Relaxed point defects in Ba2GeP2 (P21/c)

Each is one defect in a periodic cell, named by the atoms that it adds and removes. Nearby atoms may have rearranged, and its site needn't be the most stable one. Unless it was free, the lattice is the bulk crystal's, which may come from another functional.

One interstitial H atom (Ba24Ge12HP24, charge +1), loosely relaxed in r2SCAN+rVV10:
61
Lattice="0 -9.5332 0 -6.492 0 -7.2114 12.6962 0 -14.4011" pbc="T T T"
Ba 5.633 -3.384 -19.954
Ba 5.772 -8.176 -19.756
Ge 8.324 -5.117 -18.223
Ba 9.155 -1.496 -17.297
P 6.866 -3.747 -16.958
P 6.931 -8.613 -16.775
Ba 4.543 -1.301 -16.291
Ba 4.614 -6.225 -16.161
H 6.746 -4.531 -15.775
P 2.425 -3.856 -15.691
P 10.958 -3.855 -15.667
P 2.421 -8.56 -15.58
P 11.03 -8.614 -15.583
Ba 8.857 -6.368 -15.111
Ge 7.258 -9.273 -14.615
Ge 1.025 -0.273 -14.249
Ge 9.604 -0.26 -14.226
Ba -0.504 -3.212 -13.72
Ba 8.091 -3.177 -13.671
P 5.921 -5.665 -13.251
P 5.841 -0.946 -13.288
Ba 3.578 -3.397 -12.717
Ba 3.673 -8.148 -12.542
P 1.389 -0.91 -12.09
P 9.948 -0.905 -12.064
P 1.41 -5.698 -11.984
P 9.998 -5.704 -11.969
Ba -0.785 -7.98 -11.559
Ba 7.757 -7.983 -11.545
Ge 6.238 -5.037 -11.064
Ge -2.335 -5.045 -11.038
Ge 0.002 -4.494 -10.638
Ge 8.574 -4.49 -10.641
Ba -1.535 -1.558 -10.123
Ba 6.997 -1.556 -10.108
P 4.818 -3.851 -9.719
P -3.745 -3.834 -9.695
P -3.709 -8.628 -9.573
P 4.839 -8.626 -9.585
Ba 2.545 -1.382 -9.121
Ba 2.632 -6.143 -8.962
P 0.34 -3.86 -8.467
P 0.385 -8.598 -8.372
Ba -1.819 -6.33 -7.957
Ba 6.7 -6.309 -7.951
Ge -3.37 -9.274 -7.408
Ge 5.175 -9.257 -7.417
Ge -1.024 -0.284 -7.04
Ba -2.587 -3.217 -6.524
P -4.787 -0.961 -6.064
P 3.776 -0.954 -6.082
P -4.765 -5.656 -5.99
P 3.807 -5.681 -5.993
Ba 1.535 -3.385 -5.516
Ba 1.637 -8.18 -5.35
P -0.693 -0.919 -4.869
P -0.655 -5.683 -4.755
Ba -2.848 -7.983 -4.37
Ge -2.039 -4.473 -3.425
Ba 0.524 -1.383 -1.914
Ba 0.611 -6.151 -1.759

One interstitial H atom (Ba24Ge12HP24, charge -1), loosely relaxed in r2SCAN+rVV10:
61
Lattice="0 -9.5332 0 -6.492 0 -7.2114 12.6962 0 -14.4011" pbc="T T T"
Ba 5.642 -3.365 -19.928
Ba 5.785 -8.112 -19.708
Ge 8.129 -5.181 -18.176
H 7.555 -6.585 -17.599
Ba 9.124 -1.554 -17.277
P 6.841 -3.744 -16.881
P 6.903 -8.78 -16.706
Ba 4.607 -1.411 -16.261
Ba 4.779 -6.127 -16.178
P 2.451 -8.584 -15.556
P 2.411 -3.892 -15.637
P 10.93 -3.877 -15.632
P 11.009 -8.591 -15.522
Ba 8.785 -6.361 -15.162
Ge 7.254 -9.343 -14.549
Ge 1.033 -0.269 -14.231
Ge 9.621 -0.316 -14.188
Ba -0.517 -3.204 -13.711
Ba 8.068 -3.243 -13.694
P 5.869 -5.687 -13.164
P 5.832 -0.986 -13.178
Ba 3.579 -3.403 -12.678
Ba 3.685 -8.176 -12.536
P 1.363 -0.907 -12.061
P 1.408 -5.707 -11.957
P 9.954 -0.885 -12.002
P 9.965 -5.705 -11.943
Ba -0.811 -7.961 -11.527
Ba 7.773 -7.985 -11.522
Ge 6.212 -5.056 -10.992
Ge -2.352 -5.029 -11.017
Ge -0.003 -4.467 -10.637
Ge 8.559 -4.506 -10.598
Ba 7.028 -1.563 -10.076
Ba -1.56 -1.535 -10.096
P -3.758 -3.808 -9.694
P 4.801 -3.823 -9.663
P -3.731 -8.601 -9.58
P 4.844 -8.62 -9.554
Ba 2.528 -1.344 -9.088
Ba 2.63 -6.127 -8.942
P 0.344 -3.836 -8.469
P 0.377 -8.543 -8.389
Ba -1.853 -6.278 -7.924
Ba 6.731 -6.323 -7.916
Ge -3.384 -9.223 -7.41
Ge 5.174 -9.249 -7.383
Ge -1.03 -0.227 -7.042
Ba -2.544 -3.165 -6.478
P -4.787 -0.918 -6.078
P 3.757 -0.936 -6.057
P 3.806 -5.656 -5.979
P -4.756 -5.615 -6.047
Ba 1.468 -3.4 -5.471
Ba 1.575 -8.114 -5.325
P -0.675 -0.852 -4.882
P -0.69 -5.71 -4.766
Ba -2.869 -7.935 -4.327
Ge -2.168 -4.407 -3.485
Ba 0.448 -1.367 -1.896
Ba 0.493 -6.11 -1.758

One interstitial H atom (Ba24Ge12HP24, atomic moments summing to 0.5 μB), relaxed in r2SCAN+rVV10:
61
Lattice="0 -9.5332 0 -6.492 0 -7.2114 12.6962 0 -14.4011" pbc="T T T"
Ba 5.618 -3.37 -19.9
Ba 5.745 -8.149 -19.74
Ge 8.179 -5.068 -18.211
H 7.939 -6.54 -17.538
Ba 9.079 -1.556 -17.297
P 6.83 -3.774 -16.867
P 6.876 -8.703 -16.74
Ba 4.576 -1.385 -16.277
Ba 4.697 -6.132 -16.133
P 2.437 -8.58 -15.554
P 10.991 -8.591 -15.553
P 2.396 -3.861 -15.65
P 10.95 -3.864 -15.644
Ba 8.788 -6.34 -15.111
Ge 7.234 -9.293 -14.575
Ge 1.025 -0.27 -14.226
Ge 9.59 -0.288 -14.215
Ba -0.52 -3.206 -13.701
Ba 8.036 -3.22 -13.687
P 5.872 -5.681 -13.165
P 5.82 -0.96 -13.23
Ba 3.567 -3.397 -12.68
Ba 3.667 -8.16 -12.526
P 1.366 -0.907 -12.06
P 1.399 -5.7 -11.955
P 9.932 -0.903 -12.045
P 9.962 -5.709 -11.941
Ba -0.811 -7.968 -11.527
Ba 7.753 -7.983 -11.508
Ge -2.355 -5.028 -11.014
Ge 6.207 -5.042 -10.997
Ge -0.012 -4.479 -10.623
Ge 8.551 -4.495 -10.607
Ba 7.004 -1.555 -10.085
Ba -1.553 -1.538 -10.107
P -3.762 -3.811 -9.68
P 4.795 -3.824 -9.665
P -3.738 -8.618 -9.573
P 4.83 -8.616 -9.556
Ba 2.529 -1.359 -9.092
Ba 2.626 -6.128 -8.936
P 0.323 -3.845 -8.453
P 0.37 -8.571 -8.368
Ba -1.847 -6.309 -7.943
Ba 6.718 -6.314 -7.923
Ge -3.388 -9.251 -7.408
Ge 5.171 -9.25 -7.389
Ge -1.039 -0.256 -7.031
Ba -2.578 -3.198 -6.497
P -4.798 -0.937 -6.069
P 3.757 -0.939 -6.06
P 3.797 -5.665 -5.97
P -4.766 -5.642 -6.025
Ba 1.497 -3.382 -5.484
Ba 1.601 -8.149 -5.335
P -0.702 -0.881 -4.865
P -0.666 -5.694 -4.765
Ba -2.861 -7.959 -4.346
Ge -2.081 -4.487 -3.422
Ba 0.458 -1.371 -1.894
Ba 0.561 -6.134 -1.744
